Relaxed structures: P21/m TaSe3(10-2) on R-3m NaInSe2(11-20)

2 cells of TaSe3(10-2) on 3 of NaInSe2(11-20), with [010] along [1-10-1]; the film is strained by +4.3% and −0.5% in the plane and −0.5% along its normal. The learned potential PET-MAD placed the film on the substrate, for up to three pairs of terminations. DFT then relaxed up to 6 Å on each side of the interface, with the rest of the substrate held and the rest of the film rigid, and the same atoms of each slab alone.

The interface (36 In, 36 Na, 144 Se and 24 Ta atoms), relaxed in r2SCAN+rVV10:
240
Lattice="2.2976 6.8974 0 -18.3805 6.8974 0 0 0 56" pbc="T T F"
Se -0.938 2.05 6.938
Se -10.56 4.854 6.937
Se -3.667 4.854 6.937
Se -12.426 8.947 6.938
Se -5.533 8.947 6.938
Se -15.155 11.752 6.937
Na -14.935 6.892 7.1
Na -8.043 6.892 7.1
Na -1.15 6.892 7.1
In -5.747 3.45 7.527
In 1.146 3.45 7.527
In -10.342 10.347 7.527
In -9.195 3.451 8.841
In -2.302 3.451 8.841
In -13.79 10.348 8.841
Na -11.494 6.898 8.903
Na -4.601 6.898 8.903
Na 2.292 6.898 8.903
Se -4.474 1.77 9.126
Se -7.016 5.122 9.131
Se -0.123 5.122 9.131
Se -15.962 8.667 9.126
Se -9.069 8.667 9.126
Se -11.611 12.02 9.131
Se -1.099 1.962 11.023
Se -10.389 4.933 11.023
Se -3.496 4.933 11.023
Se -12.587 8.859 11.023
Se -5.694 8.859 11.023
Se -14.984 11.83 11.023
In -5.746 3.45 11.136
In 1.147 3.45 11.136
In -10.341 10.347 11.136
Na -14.936 6.896 11.175
Na -8.044 6.896 11.175
Na -1.151 6.896 11.175
Na 0 0 13.058
Se -4.595 1.903 13.058
In -9.19 3.449 13.058
In -2.298 3.449 13.058
Se -6.893 4.995 13.058
Se 0 4.995 13.058
Na -11.488 6.897 13.058
Na -4.595 6.897 13.058
Se -16.083 8.8 13.058
Se -9.19 8.8 13.058
In -13.785 10.346 13.058
Se -11.488 11.892 13.058
Se -1.149 1.903 15.048
In -5.744 3.449 15.048
In 1.149 3.449 15.048
Se -10.339 4.995 15.048
Se -3.446 4.995 15.048
Na -14.934 6.897 15.048
Na -8.041 6.897 15.048
Na -1.149 6.897 15.048
Se -12.637 8.8 15.048
Se -5.744 8.8 15.048
In -10.339 10.346 15.048
Se -14.934 11.892 15.048
Na 0 0 17.038
Se -4.595 1.903 17.038
In -9.19 3.449 17.038
In -2.298 3.449 17.038
Se -6.893 4.995 17.038
Se 0 4.995 17.038
Na -11.488 6.897 17.038
Na -4.595 6.897 17.038
Se -16.083 8.8 17.038
Se -9.19 8.8 17.038
In -13.785 10.346 17.038
Se -11.488 11.892 17.038
Se -1.149 1.903 19.027
In -5.744 3.449 19.027
In 1.149 3.449 19.027
Se -10.339 4.995 19.027
Se -3.446 4.995 19.027
Na -14.934 6.897 19.027
Na -8.041 6.897 19.027
Na -1.149 6.897 19.027
Se -12.637 8.8 19.027
Se -5.744 8.8 19.027
In -10.339 10.346 19.027
Se -14.934 11.892 19.027
Na 0 0 21.017
Se -4.595 1.903 21.017
In -9.19 3.449 21.017
In -2.298 3.449 21.017
Se -6.893 4.995 21.017
Se 0 4.995 21.017
Na -11.488 6.897 21.017
Na -4.595 6.897 21.017
Se -16.083 8.8 21.017
Se -9.19 8.8 21.017
In -13.785 10.346 21.017
Se -11.488 11.892 21.017
Se -1.149 1.903 23.007
In -5.744 3.449 23.007
In 1.149 3.449 23.007
Se -10.339 4.995 23.007
Se -3.446 4.995 23.007
Na -14.934 6.897 23.007
Na -8.041 6.897 23.007
Na -1.149 6.897 23.007
Se -12.637 8.8 23.007
Se -5.744 8.8 23.007
In -10.339 10.346 23.007
Se -14.934 11.892 23.007
In -2.33 3.429 24.944
Na -11.474 6.9 24.898
Na -4.624 6.883 24.905
Na 2.281 6.895 24.86
In -6.904 10.331 24.943
In -13.776 10.352 24.933
Se -4.584 1.934 25.013
Se -0.063 4.936 25.013
Se -16.039 8.845 25.035
Se -9.152 8.855 25.05
Se -11.524 11.852 25.037
Se -6.969 4.931 25.053
Se -1.068 1.713 26.907
Se -3.635 5.075 26.944
Se -12.51 8.689 26.949
Se -15.04 12.041 26.881
Se -10.456 5.135 26.961
Se -5.657 8.633 26.979
In 1.119 3.453 27.101
Na -14.888 6.905 27.136
Na -1.267 6.951 27.067
In -5.814 3.442 27.218
Na -8.049 6.89 27.218
In -10.339 10.378 27.213
In -2.402 3.316 28.528
In -13.76 10.414 28.52
In -6.914 10.331 28.568
Se -0.401 4.875 28.867
Na -18.127 6.955 28.925
Se -15.85 9.021 29.039
Se -4.49 1.998 29.126
Na -11.406 6.957 29.056
Se -9.021 8.974 29.143
Se -11.707 11.794 29.145
Se -7.142 4.823 29.173
Na -4.599 6.798 29.195
Se 1.375 5.152 31.229
Se 0.048 1.789 31.276
Se -1.586 4.248 32.395
Se -0.433 7.672 32.392
Se -16.185 7.953 32.732
Se -15.076 11.417 32.716
Ta 0.917 3.374 33.121
Ta 2.094 6.852 33.133
Se -4.439 5.193 33.171
Se -3.294 8.636 33.204
Ta -3.376 2.921 33.865
Ta -2.23 6.373 33.883
Se -14.335 7.253 34.391
Se -13.144 10.684 34.434
Se 0.321 5.516 34.644
Se -0.844 2.075 34.666
Se -16.27 9.872 35.56
Se -15.121 13.327 35.558
Se -2.83 4.662 35.792
Se -1.674 8.115 35.797
Se -7.832 4.805 36.299
Se -6.686 8.255 36.3
Ta -13.723 8.943 36.35
Ta -12.583 12.358 36.349
Se -12.473 6.542 36.389
Se -11.301 9.981 36.457
Ta 0.354 1.664 37.094
Ta 1.507 5.116 37.087
Se -9.547 7.355 37.446
Se -8.396 10.811 37.447
Se -0.896 4.007 37.51
Se 0.246 7.454 37.496
Se -5.84 4.084 37.736
Se -4.691 7.533 37.735
Se -15.536 7.647 37.82
Se -14.393 11.097 37.835
Ta -7.07 6.44 38.186
Ta -5.921 9.889 38.186
Se -12.616 8.466 38.849
Se -11.468 11.915 38.849
Ta -11.348 6.079 38.942
Ta -10.199 9.527 38.942
Se 1.094 3.362 38.972
Se 2.243 6.811 38.972
Se -3.916 3.326 39.459
Se -2.768 6.774 39.459
Se -8.801 5.106 39.739
Se -7.652 8.554 39.739
Se -5.832 5.96 40.599
Se -4.683 9.409 40.599
Se -10.717 7.742 40.877
Se -9.568 11.191 40.877
Ta -3.285 5 41.39
Se -15.73 7.711 41.363
Ta -2.136 8.448 41.39
Se -14.582 11.16 41.363
Se -2.013 2.608 41.48
Se -0.865 6.056 41.48
Ta -7.555 4.641 42.138
Ta -6.406 8.09 42.138
Se 0.915 3.424 42.547
Se 2.064 6.872 42.547
Se -8.77 6.991 42.622
Se -7.621 10.439 42.622
Se -13.72 7.057 42.839
Se -12.571 10.506 42.839
Se -5.089 3.715 42.88
Se -3.94 7.164 42.88
Ta -14.975 9.399 43.252
Ta -13.826 12.848 43.252
Se -2.162 4.538 43.92
Se -1.013 7.986 43.92
Ta -0.893 2.145 44.011
Ta 0.256 5.594 44.011
Se -6.857 6.292 44.056
Se -5.708 9.741 44.056
Se -11.823 6.412 44.463
Se -10.674 9.861 44.463
Se -16.713 8.085 44.8
Se -15.564 11.533 44.8
Se -13.76 8.996 45.668
Se -12.611 12.444 45.668
Se -0.267 3.812 45.938
Se 0.881 7.261 45.938
Ta -12.386 4.696 46.384
Ta -11.237 8.144 46.384
Se -10.148 5.858 46.951
Se -8.999 9.306 46.951
Ta -15.49 7.665 47.209
Ta -14.341 11.113 47.209
Se -16.724 10.002 47.663
Se -15.575 13.45 47.663
Se -12.987 6.814 47.917
Se -11.839 10.262 47.917
Se -14.746 9.32 49.107
Se -13.597 12.768 49.107

The strained slab of P21/m TaSe3(10-2) alone (72 Se and 24 Ta atoms), relaxed in r2SCAN+rVV10:
96
Lattice="2.2976 6.8974 0 -18.3805 6.8974 0 0 0 32" pbc="T T F"
Se 0.007 1.748 7.081
Se 1.156 5.197 7.081
Se -1.7 4.239 8.243
Se -0.551 7.687 8.244
Se -16.321 7.946 8.535
Se -15.172 11.395 8.535
Ta 0.816 3.386 8.945
Ta 1.965 6.834 8.945
Se -4.542 5.196 9.144
Se -3.393 8.645 9.143
Ta -3.463 2.916 9.756
Ta -2.314 6.366 9.756
Se -14.431 7.249 10.234
Se -13.283 10.698 10.234
Se -0.926 2.058 10.501
Se 0.223 5.507 10.501
Se -16.36 9.87 11.383
Se -15.212 13.319 11.384
Se -2.887 4.648 11.68
Se -1.738 8.096 11.68
Se -7.906 4.8 12.132
Se -6.757 8.249 12.132
Se -12.549 6.536 12.247
Ta -13.817 8.926 12.175
Se -11.401 9.985 12.247
Ta -12.668 12.375 12.175
Ta 0.273 1.663 12.927
Ta 1.422 5.111 12.927
Se -0.983 4.003 13.35
Se -9.619 7.354 13.278
Se -8.47 10.803 13.278
Se 0.167 7.451 13.351
Se -5.915 4.079 13.569
Se -4.766 7.527 13.569
Se -15.621 7.642 13.656
Se -14.472 11.091 13.656
Ta -7.143 6.435 14.02
Ta -5.995 9.883 14.02
Se -12.686 8.459 14.681
Se -11.537 11.908 14.681
Se 1.025 3.355 14.804
Ta -11.417 6.072 14.774
Se 2.174 6.804 14.804
Ta -10.268 9.52 14.774
Se -3.986 3.319 15.29
Se -2.837 6.768 15.29
Se -8.87 5.099 15.571
Se -7.721 8.547 15.571
Se -5.901 5.953 16.43
Se -4.752 9.402 16.43
Se -10.786 7.736 16.709
Se -9.637 11.184 16.709
Ta -3.355 4.993 17.222
Se -15.799 7.704 17.195
Ta -2.206 8.442 17.222
Se -14.651 11.153 17.195
Se -2.083 2.601 17.312
Se -0.934 6.05 17.312
Ta -7.624 4.635 17.97
Ta -6.476 8.083 17.97
Se 0.846 3.417 18.379
Se 1.994 6.866 18.379
Se -8.839 6.984 18.453
Se -7.69 10.432 18.453
Se -5.158 3.708 18.711
Se -13.789 7.05 18.671
Se -4.009 7.157 18.711
Se -12.64 10.499 18.671
Ta -15.044 9.392 19.084
Ta -13.895 12.841 19.084
Ta -0.962 2.138 19.843
Se -2.231 4.531 19.752
Ta 0.187 5.587 19.843
Se -1.082 7.979 19.752
Se -6.926 6.285 19.888
Se -5.777 9.734 19.888
Se -11.892 6.405 20.295
Se -10.743 9.854 20.295
Se -16.782 8.078 20.632
Se -15.633 11.527 20.632
Se -13.829 8.989 21.5
Se -12.68 12.438 21.5
Se -0.337 3.805 21.77
Se 0.812 7.254 21.77
Ta -12.455 4.689 22.216
Ta -11.306 8.137 22.216
Se -10.217 5.851 22.783
Se -9.068 9.299 22.783
Ta -15.56 7.658 23.041
Ta -14.411 11.106 23.041
Se -16.793 9.995 23.495
Se -15.644 13.444 23.495
Se -13.057 6.807 23.749
Se -11.908 10.256 23.749
Se -14.816 9.313 24.939
Se -13.667 12.761 24.939
